Relaxed crystal structures

BiZnVO5 (P21/c), relaxed in r2SCAN:
{"group": "P2_1/c", "cell": {"a": 5.266, "b": 11.692, "c": 7.867, "beta": 112.78}, "sites": [["Bi", "4e", 0.0696, 0.0946, 0.1825], ["Zn", "4e", 0.4504, 0.0823, 0.8286], ["V", "4e", 0.1832, 0.6494, 0.9695], ["O", "4e", 0.1589, 0.1729, 0.6358], ["O", "4e", 0.2483, 0.5756, 0.1707], ["O", "4e", 0.2368, 0.0248, 0.9823], ["O", "4e", 0.2936, 0.5692, 0.8252], ["O", "4e", 0.3197, 0.715, 0.51]]}

Ag2CuTaTe4 (P-42m), relaxed in r2SCAN:
{"group": "P-42m", "cell": {"a": 6.404, "c": 6.038}, "sites": [["Ag", "2e", 0.5, 0, 0], ["Cu", "1b", 0.5, 0.5, 0.5], ["Ta", "1d", 0.5, 0.5, 0], ["Te", "4n", 0.2629, 0.2629, 0.2642]]}

AgZn2InTe4 (I-4), relaxed in r2SCAN:
{"group": "I-4", "cell": {"a": 6.302, "c": 12.546}, "sites": [["Ag", "2a", 0, 0, 0], ["Zn", "2b", 0, 0, 0.5], ["In", "2c", 0, 0.5, 0.25], ["Zn", "2d", 0, 0.5, 0.75], ["Te", "8g", 0.2695, 0.2477, 0.1229]]}

Y2ZrO5 (Pnma), relaxed in r2SCAN:
{"group": "Pnma", "cell": {"a": 9.63, "b": 6.559, "c": 5.972}, "sites": [["Y", "8d", 0.1747, 0.0015, 0.0176], ["Zr", "4c", 0.0055, 0.25, 0.5611], ["O", "4c", 0.004, 0.25, 0.9421], ["O", "4c", 0.1843, 0.25, 0.3331], ["O", "4c", 0.2926, 0.25, 0.8117], ["O", "8d", 0.0949, 0.5283, 0.6538]]}

Y2ZrO5 (C2/m), relaxed in r2SCAN:
{"group": "C2/m", "cell": {"a": 19.306, "b": 3.713, "c": 6.514, "beta": 109.77}, "sites": [["Zr", "4i", 0.9209, 0, 0.0944], ["Y", "4i", 0.2379, 0, 0.7249], ["Y", "4i", 0.4178, 0, 0.5699], ["O", "4i", 0.8083, 0, 0.941], ["O", "4i", 0.9431, 0, 0.8095], ["O", "4i", 0.5453, 0, 0.772], ["O", "4i", 0.1142, 0, 0.6311], ["O", "4i", 0.6988, 0, 0.5049]]}

Y2ZrO5 (C2/c), relaxed in r2SCAN:
{"group": "C2/c", "cell": {"a": 11.582, "b": 5.396, "c": 7.477, "beta": 110.61}, "sites": [["Zr", "4a", 0, 0, 0], ["Y", "8f", 0.169, 0.5356, 0.3228], ["O", "4e", 0, 0.8132, 0.25], ["O", "8f", 0.1587, 0.2372, 0.1127], ["O", "8f", 0.1291, 0.2641, 0.5138]]}

Y2ZrO5 (P21/c), relaxed in r2SCAN:
{"group": "P2_1/n", "cell": {"a": 11.561, "b": 5.396, "c": 7.422, "beta": 112.01}, "sites": [["Zr", "2a", 0, 0, 0], ["Zr", "2d", 0, 0, 0.5], ["Y", "4e", 0.1842, 0.5626, 0.3327], ["Y", "4e", 0.6338, 0.9994, 0.2909], ["O", "4e", 0.0084, 0.8214, 0.2566], ["O", "4e", 0.1397, 0.2785, 0.0995], ["O", "4e", 0.6828, 0.6806, 0.1303], ["O", "4e", 0.0682, 0.3285, 0.4433], ["O", "4e", 0.6525, 0.7215, 0.5281]]}
